Relaxed structures: H8N2ClF

In H8N2ClF, every N atom was replaced by P or As. Each began in the structure of H8N2ClF, and the atoms and the lattice relaxed within its symmetry.

H8N2ClF (F-43m), unstable to distortion according to a learned potential, relaxed in PBEsol (VASP):
{"group": "F-43m", "cell": {"a": 7.13}, "sites": [["Cl", "4d", 0.25, 0.25, 0.75], ["F", "4c", 0.25, 0.25, 0.25], ["H", "16e", 0.0847, 0.0847, 0.9153], ["H", "16e", 0.0852, 0.0852, 0.4148], ["N", "4a", 0, 0, 0], ["N", "4b", 0, 0, 0.5]]}

H8N2ClF (F-43m), unstable to distortion according to a learned potential, relaxed in vdW-DF3-opt1 (Quantum ESPRESSO):
{"group": "F-43m", "cell": {"a": 7.138}, "sites": [["Cl", "4d", 0.25, 0.25, 0.75], ["F", "4c", 0.25, 0.25, 0.25], ["H", "16e", 0.085, 0.085, 0.915], ["H", "16e", 0.0856, 0.0856, 0.4144], ["N", "4a", 0, 0, 0], ["N", "4b", 0, 0, 0.5]]}

H8N2ClF (F-43m), unstable to distortion according to a learned potential, relaxed in WC (SIESTA):
{"group": "F-43m", "cell": {"a": 7.07}, "sites": [["Cl", "4d", 0.25, 0.25, 0.75], ["F", "4c", 0.25, 0.25, 0.25], ["H", "16e", 0.0866, 0.0866, 0.9134], ["H", "16e", 0.0873, 0.0873, 0.4127], ["N", "4a", 0, 0, 0], ["N", "4b", 0, 0, 0.5]]}

H8P2ClF (F-43m), unstable to distortion according to a learned potential, relaxed in PBEsol (VASP):
{"group": "F-43m", "cell": {"a": 7.955}, "sites": [["Cl", "4d", 0.25, 0.25, 0.75], ["F", "4c", 0.25, 0.25, 0.25], ["H", "16e", 0.1039, 0.1039, 0.8961], ["H", "16e", 0.1053, 0.1053, 0.3947], ["P", "4a", 0, 0, 0], ["P", "4b", 0, 0, 0.5]]}

H8P2ClF (F-43m), unstable to distortion according to a learned potential, relaxed in r2SCAN (VASP):
{"group": "F-43m", "cell": {"a": 8.071}, "sites": [["Cl", "4d", 0.25, 0.25, 0.75], ["F", "4c", 0.25, 0.25, 0.25], ["H", "16e", 0.1007, 0.1007, 0.8993], ["H", "16e", 0.1018, 0.1018, 0.3982], ["P", "4a", 0, 0, 0], ["P", "4b", 0, 0, 0.5]]}

H8P2ClF (F-43m), unstable to distortion according to a learned potential, relaxed in vdW-DF3-opt1 (Quantum ESPRESSO):
{"group": "F-43m", "cell": {"a": 7.984}, "sites": [["Cl", "4d", 0.25, 0.25, 0.75], ["F", "4c", 0.25, 0.25, 0.25], ["H", "16e", 0.1032, 0.1032, 0.8968], ["H", "16e", 0.1047, 0.1047, 0.3953], ["P", "4a", 0, 0, 0], ["P", "4b", 0, 0, 0.5]]}

H8P2ClF (F-43m), unstable to distortion according to a learned potential, relaxed in WC (SIESTA):
{"group": "F-43m", "cell": {"a": 7.921}, "sites": [["Cl", "4d", 0.25, 0.25, 0.75], ["F", "4c", 0.25, 0.25, 0.25], ["H", "16e", 0.1056, 0.1056, 0.8944], ["H", "16e", 0.1075, 0.1075, 0.3925], ["P", "4a", 0, 0, 0], ["P", "4b", 0, 0, 0.5]]}

H8As2ClF (F-43m), unstable to distortion according to a learned potential, relaxed in PBEsol (VASP):
{"group": "F-43m", "cell": {"a": 8.114}, "sites": [["As", "4a", 0, 0, 0], ["As", "4b", 0, 0, 0.5], ["Cl", "4d", 0.25, 0.25, 0.75], ["F", "4c", 0.25, 0.25, 0.25], ["H", "16e", 0.1086, 0.1086, 0.8914], ["H", "16e", 0.1104, 0.1104, 0.3896]]}

H8As2ClF (F-43m), unstable to distortion according to a learned potential, relaxed in r2SCAN (VASP):
{"group": "F-43m", "cell": {"a": 8.226}, "sites": [["As", "4a", 0, 0, 0], ["As", "4b", 0, 0, 0.5], ["Cl", "4d", 0.25, 0.25, 0.75], ["F", "4c", 0.25, 0.25, 0.25], ["H", "16e", 0.1054, 0.1054, 0.8946], ["H", "16e", 0.1067, 0.1067, 0.3933]]}

H8As2ClF (F-43m), unstable to distortion according to a learned potential, relaxed in vdW-DF3-opt1 (Quantum ESPRESSO):
{"group": "F-43m", "cell": {"a": 8.149}, "sites": [["As", "4a", 0, 0, 0], ["As", "4b", 0, 0, 0.5], ["Cl", "4d", 0.25, 0.25, 0.75], ["F", "4c", 0.25, 0.25, 0.25], ["H", "16e", 0.108, 0.108, 0.892], ["H", "16e", 0.1099, 0.1099, 0.3901]]}

H8As2ClF (F-43m), unstable to distortion according to a learned potential, relaxed in WC (SIESTA):
{"group": "F-43m", "cell": {"a": 8.083}, "sites": [["As", "4a", 0, 0, 0], ["As", "4b", 0, 0, 0.5], ["Cl", "4d", 0.25, 0.25, 0.75], ["F", "4c", 0.25, 0.25, 0.25], ["H", "16e", 0.1098, 0.1098, 0.8902], ["H", "16e", 0.1121, 0.1121, 0.3879]]}
